Relaxed surfaces of GdCFN2 (Pnma)

Miller indices refer to the conventional cell with roughly a = 6.6 Å, b = 10.3 Å, c = 4.3 Å. A slab's termination, or an adsorbate's site, needn't be the most stable one. Unless it was free, the lattice is the bulk crystal's, which may come from another functional.

A (101) slab (12 C, 12 F, 12 Gd and 24 N atoms), relaxed in r2SCAN:
60
Lattice="7.7015 0 0 0 10.1149 0 0 0 28.3651" pbc="T T F"
F 3.04 7.586 7.802
F 6.753 7.586 8.44
Gd 1.217 7.586 9.111
Gd 4.644 7.586 9.552
N 2.72 6.058 9.914
N 2.72 9.115 9.914
N 7.451 0.864 10.429
N 7.451 4.193 10.429
C 2.782 0.047 10.539
C 2.782 5.011 10.539
C 6.679 5.104 10.619
C 6.679 10.069 10.619
N 5.885 6.035 10.825
N 5.885 9.137 10.825
N 2.848 1.096 11.151
N 2.848 3.962 11.151
F 0.664 7.586 11.279
Gd 0.861 2.529 11.54
F 4.027 7.586 11.997
Gd 4.378 2.529 12.197
Gd 6.279 7.586 12.612
F 6.628 2.529 12.759
Gd 2.058 7.586 13.16
F 2.329 2.529 13.447
N 0.251 6.049 13.468
N 0.251 9.124 13.468
N 4.77 0.995 13.96
N 4.77 4.063 13.96
C 0.249 0 14.183
C 4.1 0 14.183
C 0.249 5.057 14.183
C 4.1 5.057 14.183
N 3.43 6.052 14.406
N 3.43 9.12 14.406
N 0.248 0.991 14.898
N 0.248 4.066 14.898
F 5.871 7.586 14.918
Gd 6.142 2.529 15.207
F 1.572 7.586 15.606
Gd 1.922 2.529 15.754
Gd 3.822 7.586 16.17
F 4.173 2.529 16.369
Gd 7.339 7.586 16.825
F 7.536 2.529 17.087
N 5.352 6.153 17.214
N 5.352 9.019 17.214
N 2.316 0.978 17.541
N 2.316 4.08 17.541
C 1.522 0.046 17.747
C 1.522 5.012 17.747
C 5.419 5.104 17.826
C 5.419 10.068 17.826
N 0.751 5.922 17.937
N 0.751 9.25 17.937
N 5.481 1 18.451
N 5.481 4.057 18.451
Gd 3.557 2.529 18.814
Gd 6.984 2.529 19.255
F 1.448 2.529 19.925
F 5.16 2.529 20.564
